Relaxed point defects in In3AsSe3 (Cm)

Each is one defect in a periodic cell, named by the atoms that it adds and removes. Nearby atoms may have rearranged, and its site needn't be the most stable one. Unless it was free, the lattice is the bulk crystal's, which may come from another functional.

In in place of one As atom (As7In25Se24, charge +2), loosely relaxed in r2SCAN+rVV10:
56
Lattice="1.1814 8.3018 -7.1246 1.1814 -8.3018 -7.1246 -13.8412 0 0.153" pbc="T T T"
Se -9.014 0.263 -13.512
Se -6.126 -2.189 -12.191
Se 0.933 -0.014 -11.999
Se -6.141 1.876 -12.033
Se -2.492 0.076 -10.754
In -5.161 -0.219 -10.691
In 1.712 2.057 -10.59
In -5.587 4.009 -10.627
Se -2.71 -4.084 -10.519
In -12.024 -2.036 -10.435
Se -2.898 4.244 -10.35
Se -9.42 -1.882 -10.096
Se -9.53 2.087 -10.088
In -2.069 -1.942 -9.095
In -2.268 1.993 -8.951
In -2.222 -6.051 -8.847
In -9.364 4.283 -8.559
In -9.13 -4.051 -8.535
As 0.334 -6.261 -8.358
As 0.434 -2.128 -8.372
As 0.298 2.032 -8.396
As -6.751 4.088 -8.353
As 0.31 6.18 -8.44
As -6.475 -3.85 -8.28
In -9.086 0.109 -8.31
In -5.99 -1.029 -8.137
In -5.985 -6.304 -7.184
In -6.135 1.84 -7.145
In -5.666 6.11 -7.076
In 1.081 4.108 -7.032
In -12.585 -4.233 -6.86
Se -3.474 -1.298 -6.948
In -12.657 -0.024 -6.866
In -12.627 8.211 -6.925
Se -3.589 2.049 -6.764
Se -3.459 -5.947 -6.496
Se -3.258 6.572 -6.507
Se -10.165 -3.892 -6.231
Se -10.34 4.411 -6.244
Se -10.257 0.253 -6.089
In -4.347 -3.489 -5.992
Se -6.752 -2.257 -5.171
Se -0.343 -4.189 -4.892
Se -0.396 0.053 -4.897
Se -7.383 2.015 -4.819
Se -0.374 4.228 -4.829
In 0.423 -2.048 -3.556
In -6.448 -0.104 -3.602
In 0.46 2.132 -3.492
In -6.541 4.144 -3.52
Se -3.853 0.163 -3.316
Se -10.824 -2.04 -3.192
Se -10.772 2.235 -3.119
In -3.433 -1.891 -1.693
In -10.446 0.056 -1.597
As -7.812 -0.154 -1.373

In in place of one As atom (As7In25Se24, charge -2), loosely relaxed in r2SCAN+rVV10:
56
Lattice="1.1814 8.3018 -7.1246 1.1814 -8.3018 -7.1246 -13.8412 0 0.153" pbc="T T T"
Se -9.028 0.031 -13.517
Se -6.028 -2.086 -12.077
Se 0.864 -0.007 -12.072
Se -6.031 2.078 -12.08
In 1.688 -2.072 -10.665
In 1.689 2.06 -10.664
In -5.335 -4.112 -10.579
In -5.225 0 -10.625
In -5.338 4.098 -10.569
Se -2.702 -4.142 -10.419
Se -2.548 -0.003 -10.381
Se -2.705 4.139 -10.42
Se -9.609 -2.053 -10.236
Se -9.606 2.056 -10.236
In -2.296 -6.221 -8.808
In -2.271 -2.083 -8.759
In -2.269 2.085 -8.761
In -2.297 6.217 -8.805
In -9.138 -4.144 -8.655
In -9.144 4.151 -8.658
As 0.334 -2.111 -8.457
As 0.335 2.087 -8.455
As 0.319 -6.222 -8.445
In -9.193 0.002 -8.449
As 0.317 6.197 -8.443
As -6.547 -4.105 -8.303
In -6.524 -0.012 -8.293
As -6.555 4.097 -8.297
In -5.714 -6.214 -7.096
In 1.05 -0.013 -7.09
In -5.715 6.208 -7.095
In -12.623 -4.155 -6.949
In -5.507 -2.039 -6.908
In -5.506 2.028 -6.922
In -12.621 4.13 -6.947
Se -3.261 -6.335 -6.488
Se -3.264 6.364 -6.487
Se -3.046 -2.433 -6.386
Se -3.052 2.459 -6.395
Se -10.182 -4.187 -6.347
Se -10.182 4.254 -6.349
Se -10.41 0.037 -6.214
Se -0.31 -4.174 -4.93
Se -0.454 -0.006 -4.888
Se -0.312 4.159 -4.933
Se -7.219 -2.124 -4.832
Se -7.218 2.109 -4.842
In 0.469 -2.077 -3.55
In 0.472 2.069 -3.552
In -6.5 -0.003 -3.491
Se -3.876 -0.003 -3.318
Se -10.775 -2.086 -3.199
Se -10.773 2.094 -3.196
In -10.373 0.004 -1.58
As -7.784 -0.003 -1.253
In 0.001 -0.012 -0.011

In in place of one As atom (As7In25Se24, charge +1, atomic moments summing to 0.6 μB), loosely relaxed in r2SCAN+rVV10:
56
Lattice="1.1814 8.3018 -7.1246 1.1814 -8.3018 -7.1246 -13.8412 0 0.153" pbc="T T T"
Se -9.036 0.245 -13.526
Se -6.103 -2.122 -12.141
Se 0.902 -0.037 -12.025
Se -6.156 1.968 -12.047
Se -2.533 0.153 -10.723
In -5.367 -4.1 -10.598
In 1.678 -2.123 -10.63
In -5.221 -0.1 -10.624
In -5.554 4.053 -10.584
Se -2.719 -4.04 -10.498
In -12.02 1.979 -10.46
Se -2.863 4.29 -10.419
Se -9.582 -2.028 -10.226
Se -9.457 1.927 -10.034
In -2.15 -1.88 -9.079
In -2.198 2.08 -8.953
In -2.243 -6.019 -8.829
In -9.164 -4.119 -8.628
As 0.367 2.016 -8.455
In -9.269 4.109 -8.517
As 0.318 -6.285 -8.369
As 0.35 -2.149 -8.384
As 0.318 6.131 -8.445
As -6.52 -3.803 -8.264
In -9.104 -0.195 -8.288
As -6.649 4.045 -8.276
In -6.233 -0.725 -8.095
In -6.047 -6.248 -7.216
In -5.672 6.144 -7.05
Se -3.578 -1.22 -6.99
In 1.135 -0.052 -7.041
In -5.709 1.919 -6.993
In 1.125 4.061 -7.04
In -12.597 -4.243 -6.895
In -12.648 8.175 -6.94
Se -3.209 2.399 -6.648
Se -3.513 -5.837 -6.509
Se -3.256 6.648 -6.522
Se -10.17 -3.894 -6.315
Se -10.307 4.408 -6.24
In -4.527 -3.395 -6.11
Se -10.325 0.223 -6.112
Se -6.835 -2.203 -5.116
Se -0.288 -4.264 -4.886
Se -0.408 -0.051 -4.879
Se -0.416 4.121 -4.886
Se -7.287 2.086 -4.842
In -6.454 -0.044 -3.582
In 0.478 -2.131 -3.544
In 0.439 2.053 -3.512
Se -3.856 0.187 -3.29
Se -10.788 2.118 -3.152
Se -10.774 -2.172 -3.143
In -3.432 -1.908 -1.701
In -10.435 -0.037 -1.593
As -7.808 -0.139 -1.358

In in place of one As atom (As7In25Se24, charge -1, atomic moments summing to 0.6 μB), loosely relaxed in r2SCAN+rVV10:
56
Lattice="1.1814 8.3018 -7.1246 1.1814 -8.3018 -7.1246 -13.8412 0 0.153" pbc="T T T"
Se -9.024 0.036 -13.495
Se -6.037 -2.097 -12.095
Se 0.841 -0.008 -12.078
Se -6.038 2.081 -12.092
In 1.662 -2.073 -10.677
In -5.212 -0.009 -10.672
In 1.663 2.059 -10.676
In -5.306 -4.096 -10.586
In -5.306 4.087 -10.589
Se -2.687 -4.15 -10.432
Se -2.553 -0.002 -10.4
Se -2.687 4.149 -10.435
Se -9.626 -2.046 -10.251
Se -9.624 2.048 -10.25
In -2.262 -6.227 -8.819
In -2.246 -2.087 -8.787
In -2.25 2.09 -8.787
In -2.264 6.226 -8.818
In -9.165 -4.118 -8.654
In -9.164 4.125 -8.659
In -9.276 0 -8.465
As 0.343 -6.224 -8.441
As 0.343 -2.113 -8.448
In -6.591 -0.009 -8.36
As 0.341 2.087 -8.449
As 0.341 6.198 -8.439
As -6.546 -4.025 -8.31
As -6.547 4.012 -8.317
In -5.699 -6.175 -7.093
In 1.038 -0.013 -7.078
In -5.702 6.163 -7.099
In -12.655 8.288 -6.966
In -12.618 -4.159 -6.937
In -12.616 4.13 -6.938
In -5.515 -2.005 -6.832
In -5.517 1.988 -6.836
Se -3.251 -6.317 -6.502
Se -3.257 6.348 -6.504
Se -3.062 -2.392 -6.408
Se -3.07 2.42 -6.414
Se -10.173 -4.169 -6.336
Se -10.173 4.244 -6.343
Se -10.417 0.039 -6.203
Se -0.318 -4.161 -4.933
Se -0.447 -0.006 -4.871
Se -0.32 4.147 -4.936
Se -7.244 -2.108 -4.812
Se -7.247 2.101 -4.811
In 0.486 -2.079 -3.548
In -6.488 -0.001 -3.451
In 0.488 2.071 -3.549
Se -3.871 -0.001 -3.333
Se -10.752 -2.093 -3.182
Se -10.75 2.099 -3.177
In -10.382 0.002 -1.559
As -7.779 -0.004 -1.217

In in place of one Se atom (As8In25Se23, charge +1), loosely relaxed in r2SCAN+rVV10:
56
Lattice="1.1814 8.3018 -7.1246 1.1814 -8.3018 -7.1246 -13.8412 0 0.153" pbc="T T T"
In -8.701 -1.312 -12.541
Se 1.314 0.052 -12.376
Se -5.937 -2.065 -11.877
Se -6.067 2.068 -11.894
In 1.596 -1.993 -10.769
In 1.688 2.101 -10.791
In -5.242 -4.219 -10.46
In -5.192 0.063 -10.471
In -5.234 4.177 -10.539
Se -2.634 4.203 -10.357
Se -2.649 -4.149 -10.302
Se -2.604 0.004 -10.32
Se -9.547 2.087 -10.268
Se -9.684 -2.112 -9.921
In -9.115 4.252 -8.786
In -2.298 -6.29 -8.703
In -2.252 -2.071 -8.654
In -2.235 2.128 -8.724
In -2.237 6.292 -8.711
In -9.174 -4.389 -8.601
As 0.335 -6.234 -8.511
As 0.391 -2.002 -8.46
In -9.143 0.133 -8.513
As 0.392 2.118 -8.526
As 0.412 6.413 -8.471
As -6.587 -4.161 -8.25
As -6.537 0.008 -8.255
As -6.545 4.138 -8.292
In 1.176 -4.148 -7.194
In 1.149 4.261 -7.238
In -5.736 6.286 -7.068
In -5.755 -6.281 -6.971
In -5.718 -2.079 -6.913
In -12.637 0.081 -6.948
In -5.652 2.078 -6.919
Se -3.304 -6.278 -6.385
Se -10.299 -4.858 -6.369
Se -3.195 2.159 -6.386
Se -10.181 4.309 -6.415
Se -3.303 6.334 -6.417
Se -3.265 -2.055 -6.344
Se -10.213 0.273 -6.24
Se -0.362 4.249 -5.058
Se -0.377 -4.154 -5.043
Se -0.371 0.037 -4.995
Se -7.344 -2.111 -4.82
Se -7.269 2.104 -4.814
In 0.418 2.169 -3.657
In 0.431 -2.091 -3.642
Se -10.781 -2.108 -3.372
In -6.656 -0.018 -3.36
Se -10.788 2.165 -3.416
Se -4.031 0.002 -3.233
In -10.731 0.05 -1.709
As -8.067 0.019 -1.14
In -13.166 0.166 -0.164

In in place of one Se atom (As8In25Se23, charge +3), relaxed in r2SCAN+rVV10:
56
Lattice="1.1814 8.3018 -7.1246 1.1814 -8.3018 -7.1246 -13.8412 0 0.153" pbc="T T T"
Se 0.973 0.018 -12.118
Se -6.06 -1.972 -12
Se -6.09 2.163 -11.981
In 1.597 -2.082 -10.687
In 1.654 2.139 -10.698
In -5.263 -4.174 -10.571
In -5.232 0.148 -10.562
Se -2.661 -4.14 -10.385
Se -2.648 0.01 -10.414
Se -9.57 2.118 -10.397
Se -2.637 4.21 -10.4
Se -9.605 -2.01 -10.283
In -2.303 2.114 -8.774
In -9.058 4.165 -8.809
In -2.297 -6.237 -8.736
In -2.299 -2.048 -8.734
In -9.129 0.151 -8.659
In -2.304 6.271 -8.724
In -9.109 -4.222 -8.638
As 0.378 -6.238 -8.453
As 0.319 2.017 -8.489
As 0.372 6.209 -8.471
As 0.343 -2.088 -8.433
As -6.536 -4.033 -8.331
As -6.543 0.096 -8.337
As -6.504 4.227 -8.337
In 1.096 4.087 -7.163
In -5.652 6.333 -7.058
In -5.671 -6.077 -6.96
In -12.64 -4.155 -6.958
In -5.692 -1.951 -6.968
In -12.637 -0.017 -6.961
In -5.655 2.154 -6.982
Se -3.234 -6.294 -6.394
Se -10.186 -4.383 -6.36
Se -3.25 -2.099 -6.401
Se -10.191 0.261 -6.373
Se -3.211 2.09 -6.421
Se -10.179 4.14 -6.417
Se -3.235 6.234 -6.382
In -9.896 6.741 -5.845
Se -0.38 -4.146 -4.993
Se -0.372 0.001 -4.986
Se -0.336 4.142 -4.959
Se -7.326 -2.018 -4.88
Se -7.287 2.136 -4.885
In 0.44 -2.075 -3.627
In 0.454 2.052 -3.595
In -6.419 -4.046 -3.489
In -6.527 0.044 -3.477
Se -3.912 0.012 -3.254
Se -10.78 -2.027 -3.185
Se -10.78 2.02 -3.121
In -10.354 -0.031 -1.49
As -7.76 0.129 -1.152
In -13.788 -0.024 0.11

In in place of one Se atom (As8In25Se23, charge -1), relaxed in r2SCAN+rVV10:
56
Lattice="1.1814 8.3018 -7.1246 1.1814 -8.3018 -7.1246 -13.8412 0 0.153" pbc="T T T"
In -11.189 -0.001 -13.793
In -8.551 -0.027 -12.604
Se -5.952 -2.133 -11.986
Se 0.612 0 -11.992
Se -5.96 2.108 -11.992
In 1.54 -2.036 -10.663
In 1.543 2.037 -10.661
In -5.249 -0.007 -10.597
Se -2.596 -4.143 -10.385
Se -2.606 4.137 -10.39
Se -9.673 -2.082 -10.25
Se -2.652 0 -10.341
Se -9.67 2.087 -10.25
In -2.19 -6.264 -8.776
In -9.194 -4.281 -8.756
In -2.195 6.255 -8.778
In -2.25 -2.095 -8.714
In -9.205 0.003 -8.65
In -2.249 2.098 -8.713
In -9.192 4.275 -8.743
As 0.381 -6.355 -8.394
As -6.579 -4.183 -8.383
As 0.363 -2.1 -8.351
As -6.596 -0.016 -8.374
As 0.364 2.104 -8.35
As -6.579 4.152 -8.378
As 0.375 6.354 -8.397
In -5.692 -6.309 -7.117
In -5.688 6.28 -7.114
In -12.658 -4.249 -6.957
In -5.744 -2.107 -7.04
In -5.738 2.073 -7.044
In -12.659 4.255 -6.953
In -12.655 0.002 -6.881
Se -3.256 -6.179 -6.485
Se -3.251 6.194 -6.481
Se -10.179 -4.58 -6.42
Se -3.299 -2.045 -6.423
Se -3.295 2.066 -6.42
Se -10.18 4.608 -6.407
Se -10.184 0.032 -6.331
Se -0.342 -4.158 -4.93
Se -7.261 -2.085 -4.874
Se -0.351 -0.005 -4.907
Se -7.25 2.059 -4.871
Se -0.338 4.151 -4.925
In -6.389 -4.114 -3.464
In 0.495 -2.092 -3.516
In -6.418 -0.015 -3.453
In 0.499 2.082 -3.514
In -6.377 4.091 -3.461
Se -10.754 -2.051 -3.31
Se -3.813 -0.005 -3.325
Se -10.751 2.04 -3.317
In -10.655 -0.011 -1.355
As -7.864 -0.017 -1.312

In in place of one Se atom (As8In25Se23, charge -3), loosely relaxed in r2SCAN+rVV10:
56
Lattice="1.1814 8.3018 -7.1246 1.1814 -8.3018 -7.1246 -13.8412 0 0.153" pbc="T T T"
Se -8.786 -0.002 -13.37
In -11.429 -0.007 -13.26
In -0.604 0 -12.505
Se -6.063 -2.114 -11.963
Se -6.057 2.108 -11.958
In 1.652 -1.767 -11.157
In 1.665 1.752 -11.16
In -5.369 -0.005 -10.552
In -5.238 -4.166 -10.531
In -5.232 4.165 -10.529
Se -2.636 -4.141 -10.368
Se -2.629 4.145 -10.372
Se -2.757 -0.003 -10.294
Se -9.49 -2.087 -10.181
Se -9.489 2.073 -10.184
In -2.045 -6.223 -8.797
In -2.038 6.225 -8.792
In -2.074 -2.098 -8.694
As 0.516 -2.068 -8.661
As 0.52 2.047 -8.673
In -2.07 2.098 -8.706
In -9.261 -4.134 -8.594
In -9.238 -0.004 -8.598
In -9.258 4.127 -8.602
As 0.491 -6.466 -8.311
As -6.604 -4.164 -8.319
As -6.597 -0.004 -8.273
As -6.603 4.15 -8.321
As 0.501 6.444 -8.306
In 1.104 -4.155 -7.183
In 1.181 -0.006 -7.168
In 1.116 4.13 -7.192
In -5.771 -6.253 -7.034
In -5.657 -2.094 -7.03
In -5.648 2.084 -7.031
In -5.77 6.243 -7.036
Se -3.286 -6.035 -6.528
Se -3.284 6.04 -6.526
Se -3.21 -2.08 -6.426
Se -3.2 2.097 -6.435
Se -10.268 -4.179 -6.296
Se -10.216 0.003 -6.277
Se -10.26 4.18 -6.301
Se -0.33 -4.11 -4.968
Se -0.294 0.001 -4.986
Se -0.328 4.085 -4.985
Se -7.206 -2.091 -4.858
Se -7.197 2.081 -4.857
In 0.423 -2.088 -3.54
In -6.413 -0.005 -3.461
In 0.431 2.087 -3.535
Se -3.821 -0.003 -3.254
Se -10.763 -2.088 -3.124
Se -10.759 2.077 -3.118
In -10.461 -0.008 -1.507
As -7.783 -0.006 -1.256

In in place of one Se atom (As8In25Se23, charge -2, atomic moments summing to 0.6 μB), relaxed in r2SCAN+rVV10:
56
Lattice="1.1814 8.3018 -7.1246 1.1814 -8.3018 -7.1246 -13.8412 0 0.153" pbc="T T T"
Se -8.748 0.014 -13.384
In -11.359 -0.007 -13.273
In -0.75 0.005 -12.253
Se -6.06 -2.137 -11.967
Se -6.058 2.128 -11.964
In 1.676 -1.877 -11.269
In 1.683 1.853 -11.261
In -5.462 -0.004 -10.56
In -5.233 -4.184 -10.532
In -5.226 4.177 -10.528
Se -2.629 -4.165 -10.36
Se -2.624 4.16 -10.355
Se -9.523 -2.081 -10.175
Se -2.859 -0.001 -10.211
Se -9.518 2.076 -10.167
In -2.035 -6.244 -8.788
As 0.511 -2.047 -8.753
In -2.028 6.241 -8.784
In -2.083 -2.125 -8.691
As 0.511 2.034 -8.747
In -2.083 2.122 -8.687
In -9.248 -4.141 -8.593
In -9.275 -0.002 -8.572
In -9.246 4.139 -8.588
As 0.506 -6.428 -8.278
As -6.59 -4.171 -8.317
As -6.637 -0.01 -8.262
As -6.588 4.157 -8.315
As 0.517 6.415 -8.287
In 1.138 -4.089 -7.217
In 1.166 -0.005 -7.208
In 1.141 4.077 -7.219
In -5.749 -6.261 -7.023
In -5.657 -2.091 -7.035
In -5.659 2.076 -7.035
In -5.744 6.246 -7.023
Se -3.248 -6.1 -6.497
Se -3.243 6.107 -6.494
Se -3.212 -2.117 -6.424
Se -3.215 2.125 -6.421
Se -10.262 -4.164 -6.293
Se -10.259 0.002 -6.255
Se -10.262 4.187 -6.289
Se -0.347 -4.033 -5.022
Se -0.31 -0.004 -5.004
Se -0.346 4.006 -5.021
Se -7.198 -2.083 -4.857
Se -7.198 2.067 -4.857
In 0.445 -2.058 -3.531
In -6.386 -0.007 -3.466
In 0.448 2.039 -3.519
Se -3.791 -0.004 -3.263
Se -10.755 -2.093 -3.133
Se -10.755 2.081 -3.131
In -10.424 -0.007 -1.529
As -7.752 -0.009 -1.258

As in place of one In atom (As9In23Se24, charge +2), relaxed in r2SCAN+rVV10:
56
Lattice="1.1814 8.3018 -7.1246 1.1814 -8.3018 -7.1246 -13.8412 0 0.153" pbc="T T T"
In -11.367 -0.038 -14.018
Se 0.859 -0.075 -12.08
Se -6.057 -2.208 -11.968
Se -6.188 2.064 -12.03
In 1.764 -2.099 -10.671
In 1.615 1.991 -10.677
In -5.448 -0.034 -10.626
In -5.342 4.126 -10.617
In -5.096 -4.186 -10.536
Se -9.449 -2.155 -10.533
Se -2.836 0.005 -10.423
Se -2.74 4.169 -10.434
Se -2.507 -4.152 -10.3
Se -9.549 1.778 -10.269
In -2.492 2.083 -8.806
In -9.113 4.027 -8.79
In -2.303 6.216 -8.765
In -9.062 -4.071 -8.689
In -2.248 -1.995 -8.739
As -9.29 -0.162 -8.717
In -2.162 -6.206 -8.603
As 0.144 2.08 -8.532
As 0.321 6.273 -8.458
As 0.413 -1.989 -8.428
As -6.817 -0.1 -8.37
As 0.498 -6.202 -8.304
As -6.478 -4.241 -8.333
As -6.57 4.098 -8.314
In 0.925 4.128 -7.167
In 1.149 0.159 -7.122
In -5.738 -2.16 -6.993
In -5.852 1.966 -6.996
In -5.643 6.159 -6.952
In -5.654 -6.294 -6.937
In -12.511 -4.047 -6.933
Se -10.098 -3.377 -6.463
Se -10.235 1.177 -6.488
Se -3.391 2.087 -6.454
Se -3.3 -1.837 -6.444
Se -10.344 3.59 -6.433
Se -3.19 6.185 -6.403
Se -10.159 7.53 -6.412
Se -3.215 -6.141 -6.314
Se -0.224 -4.197 -4.949
Se -0.248 -0.01 -4.899
Se -0.327 4.101 -4.856
Se -7.247 -2.03 -4.819
Se -7.223 2.057 -4.746
In 0.51 -2.127 -3.532
In 0.531 2.046 -3.468
In -6.333 -0.011 -3.404
Se -10.724 -2.181 -3.225
Se -3.741 0.064 -3.193
Se -10.729 2.025 -2.964
In -10.247 -0.146 -1.501
As -7.654 -0.07 -1.166

As in place of one In atom (As9In23Se24, charge -2), loosely relaxed in r2SCAN+rVV10:
56
Lattice="1.1814 8.3018 -7.1246 1.1814 -8.3018 -7.1246 -13.8412 0 0.153" pbc="T T T"
Se -9.089 0.116 -13.319
Se 0.728 -0.081 -12.14
Se -6.035 -2.056 -11.874
Se -6.025 2.061 -11.879
In 1.56 -2.184 -10.765
Se -9.722 -2.385 -10.556
Se -9.419 2.74 -10.597
In -5.292 -4.158 -10.489
In -5.333 4.173 -10.479
In -5.302 0.006 -10.351
In -11.872 1.742 -10.449
Se -2.677 -4.142 -10.324
Se -2.672 -0.02 -10.317
Se -2.707 4.146 -10.337
As -9.757 0.159 -9.593
In -2.25 -6.228 -8.714
In -9.194 -4.068 -8.681
In -2.231 -2.07 -8.663
In -2.218 2.063 -8.717
In -2.236 6.213 -8.729
As 0.367 -6.268 -8.453
As 0.391 2.057 -8.523
In -9.132 4.181 -8.543
As 0.382 6.177 -8.482
As 0.374 -2.122 -8.446
As -6.87 -0.001 -8.293
As -6.58 -4.085 -8.239
As -6.521 4.124 -8.172
Se -9.935 0.111 -7.216
In -12.493 -0.003 -7.081
In 1.158 8.242 -7.092
In -5.665 -1.905 -6.998
In -5.656 1.897 -7
In -12.658 4.09 -6.958
In -5.71 -6.175 -6.933
In -12.658 -4.193 -6.906
In -5.668 6.212 -6.896
Se -3.241 -6.184 -6.396
Se -10.19 -3.987 -6.38
Se -3.204 2.169 -6.393
Se -3.195 6.351 -6.395
Se -3.22 -2.157 -6.348
Se -10.224 4.142 -6.279
Se -0.117 -0.101 -4.999
Se -0.442 3.99 -5.013
Se -0.283 -4.308 -4.888
Se -7.239 -2.06 -4.796
Se -7.212 2.065 -4.792
In 0.573 -2.222 -3.588
In 0.513 2.016 -3.573
In -6.508 -0.002 -3.35
Se -3.881 0.001 -3.216
Se -10.742 2.043 -3.09
Se -10.708 -1.955 -3.001
In -10.393 0.07 -1.368
As -7.767 0.006 -1.073

As in place of one In atom (As9In23Se24, charge -4), loosely relaxed in r2SCAN+rVV10:
56
Lattice="1.1814 8.3018 -7.1246 1.1814 -8.3018 -7.1246 -13.8412 0 0.153" pbc="T T T"
Se -8.866 0.091 -13.557
Se -2.766 -1.665 -12.676
Se 1.003 -0.007 -12.092
Se -6.369 -2.277 -11.867
Se -6.015 2.046 -11.918
As -4.284 -0.816 -10.841
In 1.625 2.086 -10.619
In 1.583 -2.065 -10.539
Se -2.674 -4.38 -10.407
Se -2.602 4.372 -10.446
Se -9.613 2.05 -10.29
Se -9.656 -2.083 -10.196
Se -1.95 0.342 -10.198
In -2.786 -2.022 -8.99
As -6.415 -0.067 -8.773
In -2.245 2.389 -8.763
In -9.062 4.157 -8.774
In -2.273 -6.343 -8.747
In -9.109 -4.192 -8.647
In -9.029 0.014 -8.567
As 0.043 -2.119 -8.452
As -6.48 4.064 -8.468
As 0.365 -6.255 -8.396
As 0.262 6.218 -8.37
As -6.513 -4.269 -8.341
As 0.391 2.218 -8.341
In -2.608 6.134 -8.167
In 1.178 -4.079 -7.159
In 1.05 -0.046 -7.207
In -5.718 1.867 -7.169
In -5.833 -2.005 -7.13
In -12.5 8.243 -6.997
In -5.708 -6.314 -6.871
In -12.413 4.251 -6.94
In -6.022 6.068 -6.897
Se -3.356 -2.101 -6.507
Se -3.343 2.541 -6.484
Se -3.206 -6.251 -6.414
Se -10.214 -4.197 -6.37
Se -10.338 0.01 -6.388
Se -9.953 4.319 -6.396
Se -0.218 4.178 -4.958
Se -0.3 -4.138 -4.924
Se -7.287 -2.059 -4.886
Se -0.363 0 -4.927
Se -7.209 1.903 -4.931
In -6.339 -4.181 -3.633
In 0.432 -2.06 -3.458
In -6.325 -0.081 -3.475
In 0.451 2.076 -3.534
In -6.469 4.022 -3.533
Se -10.77 -2.057 -3.244
Se -10.772 2.093 -3.235
Se -3.779 -0.141 -3.149
In -10.248 0.013 -1.638
As -7.676 -0.068 -1.228

As in place of one In atom (As9In23Se24, charge +1, atomic moments summing to 0.7 μB), relaxed in r2SCAN+rVV10:
56
Lattice="1.1814 8.3018 -7.1246 1.1814 -8.3018 -7.1246 -13.8412 0 0.153" pbc="T T T"
In -11.42 -0.031 -14.036
Se -8.975 -0.344 -13.458
Se 0.878 -0.069 -12.047
Se -6.138 2.091 -11.978
Se -6.061 -2.132 -11.939
Se -9.57 -2.427 -10.696
In 1.717 -2.203 -10.725
In 1.693 2.004 -10.676
In -5.409 0.006 -10.558
In -5.306 4.151 -10.565
In -5.177 -4.148 -10.508
Se -2.791 0.023 -10.388
Se -2.699 4.176 -10.402
Se -2.582 -4.127 -10.306
Se -9.492 2.001 -10.257
In -9.191 -4.173 -8.807
In -2.322 2.089 -8.781
In -2.23 -6.221 -8.662
In -2.262 -2.005 -8.714
As -9.228 0.012 -8.718
In -2.266 6.218 -8.735
In -9.133 4.111 -8.62
As 0.399 -2.064 -8.46
As 0.307 2.039 -8.477
As 0.403 -6.258 -8.396
As 0.354 6.217 -8.433
As -6.595 -4.215 -8.339
As -6.765 0.028 -8.291
As -6.546 4.149 -8.274
In 1.08 4.109 -7.098
In -5.693 -6.245 -6.953
In -12.589 -4.143 -6.969
In -5.84 -2.133 -7.003
In -12.546 0.013 -6.999
In -5.725 2.064 -6.945
In -5.654 6.225 -6.939
Se -10.044 0.701 -6.555
Se -10.132 -3.822 -6.468
Se -3.392 -1.801 -6.458
Se -3.247 -6.105 -6.356
Se -3.261 2.172 -6.437
Se -3.198 6.301 -6.391
Se -10.267 3.864 -6.307
Se -0.22 -0.091 -4.986
Se -0.265 -4.22 -4.949
Se -0.442 4.036 -4.943
Se -7.296 -2.047 -4.792
Se -7.204 2.079 -4.758
In 0.463 2.003 -3.553
In 0.512 -2.154 -3.534
In -6.383 -0.011 -3.4
Se -10.729 -2.177 -3.16
Se -3.783 0.028 -3.217
Se -10.782 1.92 -3.139
In -10.314 -0.098 -1.51
As -7.71 -0.026 -1.167

As in place of one In atom (As9In23Se24, charge -1, atomic moments summing to 0.5 μB), loosely relaxed in r2SCAN+rVV10:
56
Lattice="1.1814 8.3018 -7.1246 1.1814 -8.3018 -7.1246 -13.8412 0 0.153" pbc="T T T"
In -11.423 -0.05 -14.039
Se -8.989 0.072 -13.382
Se 0.917 -0.023 -12.017
Se -6.029 -2.071 -11.945
Se -6.033 2.091 -11.945
In 1.695 -2.167 -10.68
In 1.756 2.097 -10.674
In -5.285 -4.166 -10.552
In -5.341 0.013 -10.451
In -5.276 4.181 -10.549
Se -2.672 -4.148 -10.35
Se -9.587 -2.41 -10.42
Se -2.706 0.005 -10.367
Se -9.534 2.436 -10.427
Se -2.659 4.157 -10.36
As -9.683 0.003 -9.087
In -2.235 -6.233 -8.737
In -2.28 -2.056 -8.72
In -2.244 2.065 -8.735
In -2.217 6.23 -8.739
In -9.178 -4.228 -8.63
In -9.137 4.21 -8.6
As 0.343 -2.121 -8.452
As 0.381 2.035 -8.462
As 0.377 -6.283 -8.431
As -6.938 0.031 -8.398
As 0.397 6.187 -8.429
As -6.566 -4.15 -8.292
As -6.523 4.159 -8.271
In -5.798 -1.94 -7.084
In -5.726 1.952 -7.065
In -5.654 -6.195 -6.955
In -12.558 -0.05 -7.01
In -12.657 -4.189 -6.935
In -12.636 4.088 -6.929
In -5.633 6.222 -6.946
Se -10.015 0.022 -6.734
Se -3.191 -6.183 -6.403
Se -3.337 -2.015 -6.432
Se -3.268 2.141 -6.431
Se -3.169 6.313 -6.404
Se -10.208 -4.052 -6.34
Se -10.188 4.149 -6.312
Se -0.238 -0.044 -4.972
Se -0.387 4.062 -4.961
Se -0.372 -4.137 -4.943
Se -7.256 -2.056 -4.829
Se -7.232 2.061 -4.839
In 0.539 -2.109 -3.551
In 0.51 2.039 -3.555
In -6.456 0.004 -3.42
Se -3.837 0 -3.248
Se -10.716 -2.002 -3.115
Se -10.738 1.987 -3.137
In -10.326 0.001 -1.438
As -7.704 0.007 -1.138
